Relaxed structures: Fm-3m MgS(100) on Fm-3m ScN(100)

4 cells of MgS(100) on 5 of ScN(100), with [01-1] along [01-3]; the film is strained by −2.8% and −2.8% in the plane and +1.9% along its normal. The learned potential PET-MAD placed the film on the substrate, for up to three pairs of terminations. DFT then relaxed up to 6 Å on each side of the interface, with the rest of the substrate held and the rest of the film rigid, and the same atoms of each slab alone.

The interface (28 Mg, 50 N, 28 S and 50 Sc atoms), relaxed in r2SCAN+rVV10:
156
Lattice="3.1844 6.3688 0 -6.3688 3.1844 0 0 0 53.76" pbc="T T F"
Sc -1.592 1.591 7.398
N -3.184 3.183 7.371
N 0 3.183 7.371
Sc -4.777 4.775 7.398
Sc -1.592 4.775 7.398
Sc 1.592 4.775 7.398
N -3.184 6.367 7.371
N 0 6.367 7.371
Sc -1.592 7.959 7.398
N -3.184 9.552 7.371
N -1.594 1.591 9.555
Sc -6.366 3.185 9.571
Sc -3.182 3.185 9.571
Sc 0.003 3.185 9.571
N -4.778 4.775 9.555
N -1.594 4.775 9.555
N 1.591 4.775 9.555
Sc -3.182 6.369 9.571
Sc 0.003 6.369 9.571
N -1.594 7.96 9.555
N 0 0 11.791
Sc -1.592 1.592 11.791
N -3.184 3.184 11.791
N 0 3.184 11.791
Sc -4.777 4.777 11.791
Sc -1.592 4.777 11.791
Sc 1.592 4.777 11.791
N -3.184 6.369 11.791
N 0 6.369 11.791
Sc -1.592 7.961 11.791
Sc 0 0 14.042
N -1.592 1.592 14.042
Sc -3.184 3.184 14.042
Sc 0 3.184 14.042
N -4.777 4.777 14.042
N -1.592 4.777 14.042
N 1.592 4.777 14.042
Sc -3.184 6.369 14.042
Sc 0 6.369 14.042
N -1.592 7.961 14.042
N 0 0 16.294
Sc -1.592 1.592 16.294
N -3.184 3.184 16.294
N 0 3.184 16.294
Sc -4.777 4.777 16.294
Sc -1.592 4.777 16.294
Sc 1.592 4.777 16.294
N -3.184 6.369 16.294
N 0 6.369 16.294
Sc -1.592 7.961 16.294
Sc 0 0 18.546
N -1.592 1.592 18.546
Sc -3.184 3.184 18.546
Sc 0 3.184 18.546
N -4.777 4.777 18.546
N -1.592 4.777 18.546
N 1.592 4.777 18.546
Sc -3.184 6.369 18.546
Sc 0 6.369 18.546
N -1.592 7.961 18.546
N 0 0 20.797
Sc -1.592 1.592 20.797
N -3.184 3.184 20.797
N 0 3.184 20.797
Sc -4.777 4.777 20.797
Sc -1.592 4.777 20.797
Sc 1.592 4.777 20.797
N -3.184 6.369 20.797
N 0 6.369 20.797
Sc -1.592 7.961 20.797
N -1.592 1.592 23.049
Sc -3.184 3.186 23.035
Sc 0.001 3.183 23.035
N -4.775 4.771 23.028
N -1.586 4.779 23.028
N 1.586 4.774 23.028
Sc -3.184 6.369 23.035
Sc -0.002 6.37 23.035
Sc 3.183 6.367 23.035
N -1.594 7.967 23.028
Sc -1.592 1.592 25.283
N -3.162 3.175 25.291
N -0.009 3.162 25.291
Sc -4.789 4.768 25.273
Sc -1.584 4.764 25.273
Sc 1.583 4.789 25.273
N -3.184 6.369 25.264
N 0.009 6.391 25.291
N 3.162 6.378 25.291
Sc -1.58 7.97 25.273
N -4.747 4.749 27.42
N 1.565 4.747 27.42
N -1.565 4.806 27.42
Sc -3.184 6.369 27.393
N -1.622 7.988 27.42
Sc -3.185 3.238 27.498
Sc 0.054 3.184 27.498
Sc -0.054 6.368 27.498
Sc -3.184 9.499 27.498
N -1.592 1.592 27.713
Mg -1.592 1.591 29.9
S 0.77 2.46 30.483
S -2.462 3.953 30.483
S 2.462 5.597 30.483
S -0.77 7.09 30.482
Mg -4.777 3.182 30.76
Mg 0 4.775 30.76
Mg -3.184 6.367 30.788
Mg 0.749 2.382 33.195
Mg -2.384 3.932 33.195
Mg 2.384 5.618 33.195
S -3.184 6.367 33.243
Mg -0.749 7.167 33.195
S -1.592 1.59 33.269
S -4.777 3.183 33.252
S 0 4.775 33.251
Mg -1.592 1.59 35.878
S 0.796 2.386 35.878
Mg -4.777 3.182 35.878
S -2.388 3.978 35.878
Mg 0 4.774 35.878
S 2.388 5.571 35.878
Mg -3.184 6.367 35.878
S -0.796 7.163 35.878
S -1.592 1.59 38.519
Mg 0.796 2.386 38.519
S -4.777 3.182 38.519
Mg -2.388 3.978 38.519
S 0 4.774 38.519
Mg 2.388 5.571 38.519
S -3.184 6.367 38.519
Mg -0.796 7.163 38.519
Mg -1.592 1.59 41.16
S 0.796 2.386 41.16
Mg -4.777 3.182 41.16
S -2.388 3.978 41.16
Mg 0 4.774 41.16
S 2.388 5.571 41.16
Mg -3.184 6.367 41.16
S -0.796 7.163 41.16
S -1.593 1.589 43.766
S -4.777 3.182 43.766
S -0.001 4.774 43.766
S -3.185 6.366 43.766
Mg 0.795 2.386 43.857
Mg -2.389 3.978 43.857
Mg 2.387 5.57 43.857
Mg -0.797 7.163 43.857
Mg -1.594 1.591 46.306
Mg -4.778 3.183 46.306
Mg -0.002 4.775 46.306
Mg -3.186 6.367 46.306
S 0.796 2.385 46.505
S -2.389 3.977 46.505
S 2.388 5.569 46.505
S -0.797 7.162 46.505

The strained slab of Fm-3m MgS(100) alone (28 Mg and 28 S atoms), relaxed in r2SCAN+rVV10:
56
Lattice="3.1844 6.3688 0 -6.3688 3.1844 0 0 0 30.24" pbc="T T F"
S 0.792 2.381 7.115
S -2.392 3.974 7.115
S 2.384 5.566 7.115
S -0.8 7.158 7.115
Mg -1.596 1.585 7.319
Mg -4.781 3.178 7.319
Mg -0.004 4.77 7.319
Mg -3.189 6.362 7.319
Mg 0.793 2.382 9.785
Mg -2.391 3.974 9.785
Mg 2.385 5.566 9.785
Mg -0.799 7.159 9.785
S -1.595 1.586 9.855
S -4.78 3.178 9.855
S -0.003 4.771 9.855
S -3.188 6.363 9.855
Mg -1.594 1.587 12.479
S 0.795 2.384 12.479
Mg -4.778 3.18 12.479
S -2.39 3.976 12.479
Mg -0.002 4.772 12.479
S 2.387 5.568 12.479
Mg -3.186 6.364 12.479
S -0.798 7.16 12.479
S -1.594 1.587 15.12
Mg 0.795 2.384 15.12
S -4.778 3.18 15.12
Mg -2.39 3.976 15.12
S -0.002 4.772 15.12
Mg 2.387 5.568 15.12
S -3.186 6.364 15.12
Mg -0.798 7.16 15.12
Mg -1.594 1.587 17.76
S 0.795 2.384 17.76
Mg -4.778 3.18 17.76
S -2.39 3.976 17.76
Mg -0.002 4.772 17.76
S 2.387 5.568 17.76
Mg -3.186 6.364 17.76
S -0.798 7.16 17.76
S -1.594 1.587 20.366
S -4.779 3.179 20.366
S -0.002 4.771 20.366
S -3.187 6.363 20.366
Mg 0.794 2.383 20.458
Mg -2.391 3.975 20.458
Mg 2.386 5.568 20.458
Mg -0.799 7.16 20.458
Mg -1.595 1.588 22.907
Mg -4.78 3.18 22.907
Mg -0.003 4.772 22.907
Mg -3.187 6.364 22.907
S 0.794 2.382 23.106
S -2.39 3.974 23.106
S 2.386 5.567 23.106
S -0.798 7.159 23.106
